Relaxed point defects in Ba5Hf3C2O10 (Pmma)

Each is one defect in a periodic cell, named by the atoms that it adds and removes. Nearby atoms may have rearranged, and its site needn't be the most stable one. Unless it was free, the lattice is the bulk crystal's, which may come from another functional.

One interstitial Hf atom (Ba30C12Hf19O60, charge -2), loosely relaxed in r2SCAN:
121
Lattice="8.3593 -4.1807 0 -8.3593 -8.3614 0 0 0 -19.4297" pbc="T T T"
O -2.076 -10.454 -19.415
O 2.101 -6.272 -19.41
O -4.171 -4.181 -19.383
O 4.178 -4.171 -19.414
O 2.091 -2.093 -19.415
Ba 0.05 -10.449 -17.405
O 2.02 -8.373 -17.353
O -6.25 -8.347 -17.361
O -2.024 -8.308 -17.38
Ba -4.157 -6.291 -17.391
Ba 0.013 -6.263 -17.362
Ba 4.178 -6.252 -17.377
O 6.288 -4.241 -17.392
Ba 0.002 -2.106 -17.377
Ba 4.179 -2.095 -17.383
O -2.005 -4.181 -17.306
O 2.007 -4.193 -17.323
O -4.178 -4.182 -15.537
O -2.02 -10.452 -15.428
O -8.328 -8.358 -15.317
Hf -6.255 -8.374 -15.265
O -4.145 -8.436 -15.327
Hf -1.998 -8.398 -15.292
Hf 2.177 -8.373 -15.267
O 4.185 -4.118 -15.33
Hf 6.331 -4.144 -15.316
O 2.053 -2.097 -15.295
O 0.067 -8.368 -15.205
O -6.206 -6.282 -15.236
O -2.077 -6.279 -15.197
O 2.116 -6.264 -15.243
Hf -2.169 -4.188 -15.205
Hf 2.058 -4.17 -15.205
O -2.077 -2.092 -15.205
O -0.054 -4.199 -15.032
Ba -4.103 -10.461 -13.301
O -2.085 -8.488 -13.264
Ba -4.048 -6.756 -13.266
Ba 4.337 -5.785 -13.252
O 6.307 -4.056 -13.287
Ba 0.019 -10.461 -13.182
O -6.241 -8.421 -13.197
O 2.349 -8.336 -13.169
Ba 0.124 -6.384 -13.193
O 2.18 -4.143 -13.15
Ba 0.062 -1.998 -13.236
O -2.801 -4.187 -13.125
Hf 3.915 -8.379 -11.796
C 0.034 -2.058 -10.353
C 4.158 -2.1 -10.392
C -0.083 -10.432 -10.289
C 4.085 -6.841 -10.321
C -0.095 -6.257 -10.301
C -4.261 -5.722 -10.288
Ba 2.112 -4.317 -10.119
Ba -6.253 -8.199 -10.037
Ba -2.138 -8.293 -9.277
C 4.163 -6.119 -9.206
Ba 1.95 -8.367 -9.138
C -4.241 -6.397 -9.144
Ba -2.121 -4.157 -9.108
Ba 6.24 -4.212 -9.134
C 0.064 -2.09 -9.092
C 4.154 -2.076 -9.134
C -0.092 -10.471 -9.023
C -0.015 -6.223 -9.037
O -2.127 -8.366 -6.309
O 2.112 -8.349 -6.263
Ba -4.241 -6.341 -6.285
Ba 4.106 -6.211 -6.294
O -2.096 -4.177 -6.295
O 6.251 -4.177 -6.321
Ba 0.035 -10.47 -6.167
O -6.274 -8.405 -6.206
Ba 0.033 -6.234 -6.169
O 2.079 -4.142 -6.193
Ba 0.087 -2.098 -6.191
Ba 4.093 -2.078 -6.206
Hf -2.097 -8.359 -4.276
Hf -2.111 -4.175 -4.274
Hf 6.261 -4.187 -4.271
O -2.091 -10.454 -4.193
Hf -6.27 -8.362 -4.209
O -4.178 -8.367 -4.161
O -0.001 -8.364 -4.196
Hf 2.104 -8.359 -4.238
O 4.178 -8.356 -4.17
O -2.084 -6.27 -4.178
O 6.271 -6.268 -4.182
O -0.013 -4.172 -4.152
Hf 2.087 -4.18 -4.2
O 4.181 -4.178 -4.171
O 8.348 -4.184 -4.169
O 2.079 -10.449 -4.142
O 2.077 -6.272 -4.139
O 2.089 -2.09 -4.094
Ba -4.166 -10.451 -2.117
Ba -0.004 -10.449 -2.128
O -6.265 -8.354 -2.073
O -2.083 -8.368 -2.107
O 2.109 -8.355 -2.084
Ba -4.166 -6.266 -2.125
Ba -0.015 -6.268 -2.121
Ba 4.189 -6.277 -2.118
O -2.112 -4.18 -2.082
O 2.095 -4.194 -2.059
O 6.26 -4.178 -2.106
Ba -0.013 -2.097 -2.117
O -8.354 -8.362 -0.01
Hf -6.261 -8.365 -0.026
O -4.166 -8.377 -0.009
Hf -2.075 -8.36 -0.046
O 0.01 -8.363 -0.042
Hf 2.097 -8.358 -0.024
O -6.254 -6.271 -0.001
O -2.09 -6.269 -0.011
Hf -2.085 -4.183 -0.023
O -0.002 -4.185 -0.019
Hf 2.085 -4.183 -0.01
Hf 6.275 -4.184 -0.046
O -2.087 -2.097 -0.012

One interstitial Hf atom (Ba30C12Hf19O60, charge -4), loosely relaxed in r2SCAN:
121
Lattice="8.3593 -4.1807 0 -8.3593 -8.3614 0 0 0 -19.4297" pbc="T T T"
Hf -6.268 -8.358 -19.412
Hf 2.089 -8.358 -19.412
O 2.076 -8.367 -17.357
O -6.253 -8.346 -17.357
O -2.091 -8.349 -17.388
O -2.095 -4.184 -17.402
O 2.09 -4.176 -17.376
O 6.274 -4.167 -17.407
Ba -4.184 -10.44 -17.327
Ba 0.009 -10.444 -17.323
Ba -4.189 -6.266 -17.322
Ba 0.004 -6.271 -17.324
Ba 4.167 -6.269 -17.338
Ba 0.013 -2.081 -17.338
O -2.094 -10.434 -15.368
O 6.269 -6.261 -15.371
O 0.013 -12.526 -15.327
O 2.09 -10.445 -15.274
O 0.003 -8.36 -15.276
O 4.168 -8.362 -15.322
O -4.183 -8.344 -15.275
O -2.086 -6.268 -15.349
O 2.069 -6.27 -15.299
Hf -2.093 -4.165 -15.256
O 0.006 -4.173 -15.336
O 4.174 -4.172 -15.339
Hf 6.274 -4.178 -15.261
O 2.111 -2.078 -15.298
Hf -2.09 -8.353 -15.225
Hf 2.083 -8.361 -15.173
Hf -6.263 -8.348 -15.174
Hf 2.091 -4.174 -15.221
Ba 4.143 -6.23 -13.256
O -2.086 -4.21 -13.293
O 6.27 -4.093 -13.302
Ba 0.038 -2.121 -13.256
Ba -0.076 -10.46 -13.209
O -2.09 -8.359 -13.238
O 2.116 -8.368 -13.157
O -6.298 -8.346 -13.157
Ba -4.103 -6.247 -13.203
Ba -0.054 -6.211 -13.167
O 2.089 -4.177 -13.217
Ba 4.235 -2.132 -13.175
C 4.043 -6.176 -10.551
C 0.129 -2.217 -10.547
Hf -2.101 -2.173 -10.365
C -4.234 -10.352 -10.279
C 0.04 -10.351 -10.328
C -4.218 -6.402 -10.319
C 0.052 -6.399 -10.271
Ba -6.437 -8.444 -10.095
Ba 2.264 -8.303 -10.087
Ba 2.087 -4.196 -9.88
C 4.308 -6.284 -9.23
C -0.148 -2.033 -9.236
C 0.092 -10.324 -9.068
C -4.292 -6.428 -9.06
C -4.299 -10.343 -9.019
Ba -2.087 -8.386 -9.022
C 0.145 -6.411 -9.013
Ba 6.271 -3.81 -8.761
Ba -2.086 -4.652 -8.738
O -2.092 -8.365 -6.307
Ba 4.163 -6.287 -6.314
Ba 0.015 -2.08 -6.313
Ba 0.111 -10.421 -6.153
O 2.105 -8.396 -6.178
O -6.273 -8.33 -6.174
O 2.076 -4.177 -6.219
O 6.267 -4.245 -6.23
O -2.088 -4.113 -6.224
Ba -4.298 -6.316 -6.144
Ba 0.121 -6.312 -6.13
Ba 4.066 -2.059 -6.138
O -2.088 -10.447 -4.194
Hf -6.298 -8.371 -4.168
O -4.178 -8.364 -4.166
Hf -2.089 -8.363 -4.235
O 0 -8.362 -4.172
Hf 2.119 -8.356 -4.17
O -2.091 -6.278 -4.194
Hf -2.082 -4.174 -4.203
Hf 2.089 -4.181 -4.206
O 4.177 -4.161 -4.158
Hf 6.261 -4.189 -4.205
O -0.009 -12.527 -4.14
O -6.269 -6.272 -4.086
O 2.098 -6.273 -4.127
O -4.17 -4.201 -4.134
O 0.001 -4.204 -4.148
O -2.089 -2.09 -4.104
O 2.082 -2.091 -4.123
Ba -4.177 -10.449 -2.076
Ba -0.008 -10.443 -2.072
O -6.263 -8.371 -2.062
O -2.087 -8.36 -2.11
O 2.081 -8.348 -2.063
Ba -4.171 -6.278 -2.071
Ba -0.002 -6.27 -2.075
Ba 4.183 -6.263 -2.087
O -2.087 -4.201 -2.089
O 2.091 -4.18 -2.079
O 6.264 -4.154 -2.092
Ba -0.005 -2.096 -2.085
O 0.003 -12.537 -0.019
O -2.09 -10.444 -0.036
O 2.09 -10.448 -0.02
O -4.177 -8.357 -0.023
Hf -2.09 -8.357 -0.002
O -0.002 -8.359 -0.021
O 4.176 -8.358 -0.019
O -2.09 -6.27 -0.038
O 2.088 -6.268 -0.005
O 6.269 -6.267 -0.049
Hf -2.09 -4.179 -0.007
O 0 -4.177 -0.023
Hf 2.09 -4.177 0
O 4.179 -4.177 -0.024
Hf 6.269 -4.175 -0.009
O 2.091 -2.087 -0.006

One interstitial Hf atom (Ba30C12Hf19O60, charge +3, atomic moments summing to 0.5 μB), loosely relaxed in r2SCAN:
121
Lattice="8.3593 -4.1807 0 -8.3593 -8.3614 0 0 0 -19.4297" pbc="T T T"
O -6.226 -6.267 -19.421
O 2.124 -6.275 -19.406
O 4.195 -4.179 -19.417
O 2.114 -2.09 -19.412
Ba -4.153 -6.324 -17.457
Ba -4.157 -10.452 -17.417
Ba 0.061 -10.456 -17.444
O -6.236 -8.343 -17.351
O -2.008 -8.291 -17.407
Ba 0.067 -6.296 -17.447
Ba 4.187 -6.214 -17.44
O -2.013 -4.185 -17.389
O 6.319 -4.244 -17.408
Ba 0.06 -2.057 -17.45
O 2.162 -8.363 -17.334
O 2.017 -4.196 -17.317
Hf -2.075 -4.182 -15.47
O -1.999 -10.447 -15.411
O 4.2 -4.136 -15.354
Hf 6.346 -4.139 -15.352
Hf -6.227 -8.361 -15.28
O -4.119 -8.405 -15.349
Hf -1.985 -8.393 -15.347
O 0.102 -8.368 -15.257
Hf 2.195 -8.372 -15.319
O -8.301 -8.344 -15.305
O -6.171 -6.266 -15.19
O 2.149 -6.275 -15.192
O -2.03 -6.235 -15.203
O -4.098 -4.175 -15.246
Hf 2.086 -4.165 -15.234
O -2.037 -2.124 -15.218
O 2.088 -2.089 -15.239
O -0.036 -4.189 -15.04
Ba -4.038 -10.453 -13.353
Ba -3.994 -6.646 -13.398
Ba 4.36 -5.899 -13.408
Ba 0.029 -1.971 -13.351
Ba -0.041 -10.441 -13.278
O -2.046 -8.419 -13.313
Ba 0.056 -6.397 -13.3
O 6.304 -4.114 -13.319
O -6.205 -8.382 -13.142
O 2.193 -8.337 -13.059
O 2.209 -4.173 -13.116
O -3.057 -4.184 -12.398
Hf 3.58 -8.359 -11.666
Ba -6.29 -8.348 -10.439
Ba 2.06 -4.187 -10.447
C 0.018 -2.079 -10.393
C 4.1 -2.077 -10.401
C 0.028 -10.469 -10.297
C -0.041 -6.231 -10.325
C 3.781 -6.776 -10.156
C -4.582 -5.753 -10.15
C -4.3 -6.517 -9.184
C 4.09 -6.015 -9.196
C -0.164 -6.277 -9.077
C -0.127 -2.125 -9.147
C 4.184 -2.131 -9.15
C -0.08 -10.437 -9.047
Ba -2.173 -8.4 -8.973
Ba -2.146 -4.175 -8.99
Ba 6.268 -4.155 -8.963
Ba 1.815 -8.339 -8.697
O -2.101 -8.371 -6.353
O -2.103 -4.189 -6.369
O 2.111 -8.354 -6.278
O 6.278 -4.172 -6.34
O -6.269 -8.381 -6.19
O 2.087 -4.176 -6.188
Ba 0.119 -2.088 -6.165
Ba 4.064 -2.102 -6.155
Ba 0.034 -10.542 -6.067
Ba -4.232 -6.362 -6.115
Ba 0.02 -6.185 -6.076
Ba 4.123 -6.175 -6.118
Hf -2.075 -8.375 -4.256
O 6.259 -6.27 -4.251
Hf -2.106 -4.167 -4.278
O -2.073 -10.458 -4.224
Hf -6.257 -8.374 -4.186
O -4.157 -8.363 -4.181
O 0.014 -8.365 -4.224
Hf 2.103 -8.361 -4.189
O -6.255 -6.266 -4.157
O -2.088 -6.271 -4.247
O 2.097 -6.278 -4.152
O -4.177 -4.178 -4.222
O -0.014 -4.171 -4.182
Hf 2.089 -4.174 -4.183
O 4.192 -4.185 -4.183
Hf 6.272 -4.186 -4.238
O -0.001 -0.011 -4.164
O 2.102 -2.094 -4.11
Ba -4.155 -10.452 -2.102
Ba 0.017 -10.459 -2.093
O -2.047 -8.362 -2.136
O 2.121 -8.358 -2.097
O -6.24 -8.349 -2.074
Ba -4.148 -6.288 -2.118
Ba 0.008 -6.272 -2.113
Ba 4.193 -6.254 -2.105
O -2.096 -4.177 -2.149
O 2.105 -4.198 -2.065
O 6.271 -4.186 -2.126
Ba 0.013 -2.085 -2.115
Hf -2.049 -8.362 -0.067
Hf -2.066 -4.178 -0.122
Hf 6.294 -4.182 -0.06
O -2.052 -10.452 -0.011
O -8.329 -8.362 -0.026
Hf -6.235 -8.362 -0.038
O -4.139 -8.363 -0.017
O 0.049 -8.359 -0.02
Hf 2.135 -8.365 -0.05
O -2.058 -6.263 -0.047
O -4.142 -4.18 -0.007
O 0.013 -4.182 -0.039
Hf 2.1 -4.176 -0.024
O -2.066 -2.098 -0.04

One interstitial Hf atom (Ba30C12Hf19O60, charge -1, atomic moments summing to 0.5 μB), loosely relaxed in r2SCAN:
121
Lattice="8.3593 -4.1807 0 -8.3593 -8.3614 0 0 0 -19.4297" pbc="T T T"
O -2.076 -10.453 -19.423
O 2.099 -6.271 -19.408
O -4.172 -4.178 -19.386
O 4.177 -4.171 -19.411
O 2.089 -2.092 -19.414
Ba 0.051 -10.447 -17.411
O 2.025 -8.372 -17.356
O -6.254 -8.349 -17.354
O -2.026 -8.306 -17.39
Ba -4.162 -6.293 -17.398
Ba 0.016 -6.263 -17.368
Ba 4.176 -6.248 -17.376
O 6.292 -4.24 -17.394
Ba 0.002 -2.104 -17.383
Ba 4.177 -2.092 -17.389
O -2.005 -4.18 -17.305
O 2.003 -4.185 -17.32
O -4.177 -4.188 -15.535
O -2.018 -10.451 -15.43
O -8.325 -8.356 -15.3
Hf -6.252 -8.368 -15.263
O -4.144 -8.434 -15.327
Hf -1.996 -8.397 -15.312
Hf 2.179 -8.373 -15.276
O 4.184 -4.112 -15.329
Hf 6.33 -4.142 -15.324
O 2.051 -2.092 -15.271
O 0.069 -8.366 -15.219
O -6.21 -6.282 -15.223
O -2.07 -6.275 -15.196
O 2.117 -6.262 -15.239
Hf -2.169 -4.186 -15.224
Hf 2.057 -4.169 -15.205
O -2.074 -2.092 -15.201
O -0.055 -4.198 -15.02
Ba -4.093 -10.455 -13.31
O -2.067 -8.488 -13.283
Ba -4.016 -6.739 -13.284
Ba 4.343 -5.779 -13.264
O 6.305 -4.051 -13.293
Ba 0.047 -2.004 -13.252
Ba -0.001 -10.449 -13.203
O -6.227 -8.407 -13.171
O 2.333 -8.328 -13.172
Ba 0.132 -6.395 -13.206
O -2.825 -4.181 -13.112
O 2.184 -4.15 -13.142
Hf 3.894 -8.353 -11.815
C 0.075 -2.063 -10.364
C 4.112 -2.093 -10.387
C -0.026 -10.461 -10.28
C 4.09 -6.83 -10.316
C -0.094 -6.273 -10.301
C -4.277 -5.703 -10.317
Ba -6.238 -8.209 -10.25
Ba 2.122 -4.339 -10.179
C -4.199 -6.43 -9.22
C 4.185 -6.112 -9.204
Ba 1.965 -8.362 -9.091
Ba -2.153 -8.332 -9.056
Ba -2.131 -4.15 -9.073
C 0.046 -2.1 -9.107
C 4.192 -2.11 -9.134
C -0.11 -10.451 -9.02
C -0.034 -6.245 -9.04
Ba 6.246 -4.218 -9.05
O -2.133 -8.362 -6.321
O 2.118 -8.361 -6.27
Ba 4.109 -6.207 -6.276
O -2.099 -4.182 -6.303
O 6.262 -4.176 -6.315
O -6.282 -8.394 -6.191
Ba -4.253 -6.334 -6.249
O 2.066 -4.142 -6.185
Ba 0.085 -2.096 -6.185
Ba 4.075 -2.092 -6.187
Ba 0.036 -10.49 -6.141
Ba 0.032 -6.216 -6.149
Hf -2.098 -8.359 -4.264
Hf -2.115 -4.173 -4.27
Hf 6.258 -4.188 -4.256
O -2.094 -10.452 -4.205
Hf -6.272 -8.362 -4.193
O -4.179 -8.363 -4.171
O -0.003 -8.362 -4.215
Hf 2.101 -8.359 -4.23
O 4.174 -8.358 -4.181
O -2.093 -6.272 -4.197
O 2.073 -6.273 -4.151
O 6.267 -6.268 -4.192
O -0.017 -4.175 -4.156
Hf 2.084 -4.179 -4.187
O 4.178 -4.18 -4.178
O 8.345 -4.184 -4.162
O 2.082 -10.447 -4.146
O 2.086 -2.09 -4.098
Ba -4.171 -10.452 -2.106
Ba 0 -10.449 -2.116
O -6.262 -8.353 -2.069
O -2.081 -8.366 -2.117
O 2.107 -8.353 -2.088
Ba -4.168 -6.264 -2.115
Ba -0.015 -6.267 -2.111
Ba 4.184 -6.276 -2.109
O -2.114 -4.179 -2.088
O 2.093 -4.195 -2.057
O 6.254 -4.178 -2.107
Ba -0.014 -2.097 -2.105
O -8.354 -8.361 -0.013
Hf -6.26 -8.364 -0.023
O -4.166 -8.376 -0.012
Hf -2.076 -8.359 -0.049
O 0.009 -8.362 -0.046
Hf 2.097 -8.358 -0.024
O -6.255 -6.27 -0.001
O -2.089 -6.267 -0.015
Hf -2.087 -4.182 -0.027
O -0.004 -4.184 -0.02
Hf 2.085 -4.181 -0.007
Hf 6.274 -4.184 -0.044
O -2.088 -2.097 -0.015

One interstitial Hf atom (Ba30C12Hf19O60, charge -3, atomic moments summing to 0.7 μB), loosely relaxed in r2SCAN:
121
Lattice="8.3593 -4.1807 0 -8.3593 -8.3614 0 0 0 -19.4297" pbc="T T T"
O -0.003 -12.491 -19.421
O -2.092 -10.396 -19.399
O 2.092 -10.404 -19.41
O -4.179 -8.312 -19.427
Hf -2.091 -8.308 -19.421
O 0.001 -8.311 -19.404
Hf 2.092 -8.316 -19.398
O 4.183 -8.31 -19.388
O -2.094 -6.214 -19.41
O 2.082 -6.223 -19.4
O 6.265 -6.227 -19.411
Hf -2.092 -4.134 -19.421
O -0.012 -4.131 -19.4
Hf 2.08 -4.13 -19.419
O 4.17 -4.131 -19.404
O 2.082 -2.042 -19.402
O -6.255 -8.288 -17.356
O 6.266 -4.138 -17.372
Ba 0.008 -2.004 -17.351
Ba -4.188 -10.379 -17.344
Ba 0.009 -10.375 -17.334
O 2.105 -8.297 -17.312
O -2.084 -8.234 -17.344
Ba -4.189 -6.209 -17.33
Ba 0.017 -6.221 -17.317
Ba 4.152 -6.192 -17.338
O -2.095 -4.124 -17.29
O 2.045 -4.131 -17.331
O -2.096 -10.348 -15.372
O 0.006 -12.423 -15.325
O 2.108 -10.363 -15.266
O -4.171 -8.263 -15.281
O 6.268 -6.182 -15.255
O 4.16 -4.072 -15.322
Hf 6.266 -4.068 -15.257
O 2.09 -2.002 -15.304
Hf -6.249 -8.262 -15.229
Hf -2.082 -8.281 -15.208
O 0.004 -8.277 -15.25
Hf 2.09 -8.288 -15.152
O 4.189 -8.258 -15.192
O -2.088 -6.161 -15.165
O 2.055 -6.187 -15.245
Hf -2.099 -4.077 -15.233
O -0.027 -4.079 -15.193
Hf 2.061 -4.078 -15.201
Ba 4.128 -6.022 -13.329
O 6.258 -3.965 -13.273
Ba 0.085 -1.823 -13.297
Ba -4.123 -10.362 -13.206
Ba -0.046 -10.404 -13.206
O -2.099 -8.353 -13.191
O -6.266 -8.285 -13.208
Ba -4.188 -6.274 -13.167
Ba -0.02 -6.231 -13.173
O 2.113 -4.083 -13.157
O 2.069 -8.315 -13.117
O -2.106 -3.996 -13.031
Hf -2.044 -3.318 -11.158
C 4.481 -6.304 -10.616
C -0.249 -2.116 -10.548
C 0.028 -10.513 -10.326
C -4.23 -6.52 -10.288
C 0.112 -6.434 -10.284
C 4.17 -2.197 -10.316
Ba 1.941 -4.22 -10.216
Ba 2.271 -8.433 -10.145
Ba -6.419 -8.55 -9.745
Ba -2.104 -8.52 -9.586
Ba 6.25 -4.219 -9.459
C 4.639 -6.835 -9.417
C -0.298 -2.451 -9.264
C 0.031 -10.549 -9.059
C 4.048 -2.212 -9.053
C -4.274 -6.6 -9.02
C 0.178 -6.63 -9.029
Ba -2.043 -4.832 -8.572
Ba 4.16 -6.314 -6.28
O 6.242 -4.21 -6.261
Ba 0.012 -2.125 -6.301
Ba 0.016 -10.45 -6.19
O -6.288 -8.368 -6.215
O -2.084 -8.397 -6.244
O 2.131 -8.356 -6.16
Ba -4.3 -6.367 -6.151
O 2.079 -4.232 -6.195
O -2.108 -4.029 -6.171
Ba 4.149 -2.108 -6.192
Ba 0.144 -6.387 -6.149
Hf -6.298 -8.38 -4.202
Hf -2.092 -8.359 -4.229
Hf 2.114 -8.368 -4.157
O -2.091 -6.262 -4.169
Hf -2.083 -4.173 -4.175
Hf 2.088 -4.183 -4.201
Hf 6.261 -4.19 -4.236
O -2.089 -10.447 -4.144
O -4.186 -8.36 -4.147
O 0.003 -8.355 -4.13
O -6.274 -6.276 -4.105
O 2.099 -6.274 -4.084
O 6.258 -6.256 -4.082
O -4.17 -4.182 -4.095
O -0.003 -4.188 -4.119
O 4.178 -4.173 -4.141
O 8.347 -4.174 -4.148
O 2.088 -2.092 -4.128
Ba -4.172 -10.43 -2.089
Ba -0.019 -10.428 -2.087
O -6.277 -8.345 -2.064
O -2.087 -8.321 -2.065
Ba -4.174 -6.261 -2.073
Ba 0.002 -6.253 -2.072
Ba 4.184 -6.233 -2.076
O 6.258 -4.133 -2.067
Ba -0.01 -2.062 -2.091
O 2.095 -8.339 -2.03
O -2.086 -4.158 -2.037
O 2.085 -4.149 -2.046
Hf -6.271 -8.314 0.001
Hf 6.265 -4.132 -0.005

One interstitial C atom (Ba30C13Hf18O60, charge +2), loosely relaxed in r2SCAN:
121
Lattice="8.3593 -4.1807 0 -8.3593 -8.3614 0 0 0 -19.4297" pbc="T T T"
O -2.139 -10.452 -19.399
O 2.045 -10.453 -19.357
Hf -6.317 -8.363 -19.398
O -4.225 -8.362 -19.403
Hf -2.132 -8.361 -19.427
O -0.038 -8.36 -19.388
Hf 2.054 -8.366 -19.386
O 4.144 -8.363 -19.379
O -2.133 -6.264 -19.421
O 6.218 -6.277 -19.422
O -0.059 -4.18 -19.389
Hf 2.026 -4.175 -19.386
O 4.121 -4.179 -19.376
Hf 6.22 -4.182 -19.426
O 8.31 -4.184 -19.406
O 2.038 -2.09 -19.357
O 2.038 -6.27 -19.346
Ba -0.049 -10.456 -17.351
Ba -4.264 -6.309 -17.374
Ba -0.024 -6.305 -17.357
Ba 4.086 -6.234 -17.367
Ba -0.031 -2.055 -17.368
O -6.333 -8.37 -17.283
O 2.069 -8.358 -17.268
O -2.14 -8.314 -17.349
O -2.127 -4.178 -17.313
O 1.96 -4.176 -17.253
O 6.225 -4.232 -17.344
Ba 4.117 -2.092 -17.344
Hf -2.17 -4.182 -15.378
O -2.153 -10.453 -15.314
O -4.251 -8.367 -15.252
Hf -2.147 -8.369 -15.253
O 4.09 -4.18 -15.262
O 2.029 -10.453 -15.173
Hf -6.343 -8.371 -15.186
O -0.054 -8.359 -15.245
Hf 2.017 -8.364 -15.175
O 2.007 -6.266 -15.163
O 6.188 -6.31 -15.172
O -2.174 -6.234 -15.18
Hf 2 -4.167 -15.155
Hf 6.204 -4.175 -15.247
O 8.297 -4.187 -15.221
O 4.141 -8.359 -15.126
O 1.988 -2.091 -15.146
O -0.131 -4.178 -15.019
Ba -4.221 -6.361 -13.357
Ba 4.138 -6.185 -13.354
Ba -4.123 -10.451 -13.299
Ba -0.17 -10.451 -13.261
O -2.153 -8.38 -13.239
Ba -0.15 -6.342 -13.232
O 6.195 -4.159 -13.235
Ba -0.14 -2.019 -13.223
O 1.978 -8.355 -13.066
O -6.29 -8.34 -13.057
O 2.131 -4.202 -13.044
O -2.295 -4.207 -12.601
C -3.03 -4.2 -11.43
C 4.919 -7.214 -10.743
C -3.44 -5.356 -10.724
Ba 2.185 -8.376 -10.507
Ba -6.176 -8.329 -10.42
Ba 2.213 -4.188 -10.447
C -4.137 -10.423 -10.319
C 0.149 -10.436 -10.305
C 0.218 -6.292 -10.271
C 0.213 -2.077 -10.278
C 4.45 -6.294 -10.005
C -3.916 -6.246 -9.952
C -0.002 -10.463 -9.059
C -4.07 -10.445 -9.066
Ba -2.023 -8.345 -8.97
C 0.124 -6.321 -9.02
Ba 6.324 -4.192 -8.971
C 0.094 -2.013 -9.03
Ba -1.721 -4.176 -8.737
O -2.122 -8.304 -6.339
O -2.19 -4.178 -6.283
O 6.224 -4.237 -6.338
O 2.074 -4.206 -6.151
Ba 0.086 -10.455 -6.1
O 2.125 -8.363 -6.149
O -6.275 -8.328 -6.147
Ba -4.301 -6.276 -6.112
Ba 4.054 -6.267 -6.102
Ba 4.056 -2.086 -6.114
Ba 0.109 -2.038 -6.056
Ba 0.11 -6.31 -6.042
O -2.121 -10.45 -4.25
Hf -2.116 -8.359 -4.219
O -0.023 -8.366 -4.162
O -2.12 -6.27 -4.198
O 6.24 -6.27 -4.195
Hf -2.117 -4.18 -4.203
O -0.035 -4.18 -4.154
Hf 6.236 -4.181 -4.219
O 8.327 -4.173 -4.154
O 2.085 -10.448 -4.08
Hf -6.283 -8.352 -4.129
Hf 2.085 -8.368 -4.122
O 4.165 -8.361 -4.125
O -4.193 -8.348 -4.147
O 2.084 -6.274 -4.082
Hf 2.063 -4.179 -4.134
O 4.158 -4.19 -4.15
O 2.07 -2.086 -4.088
O -2.113 -8.373 -2.092
O -2.122 -4.181 -2.081
O 6.222 -4.17 -2.09
Ba -0.052 -10.455 -2.044
O -6.306 -8.361 -2.022
O 2.055 -8.36 -2.013
Ba -4.203 -6.283 -2.045
Ba -0.037 -6.283 -2.042
Ba 4.143 -6.259 -2.041
O 2.044 -4.183 -2.014
Ba -0.041 -2.076 -2.045
Ba 4.157 -2.091 -2.045
Hf -2.135 -4.179 -0.044
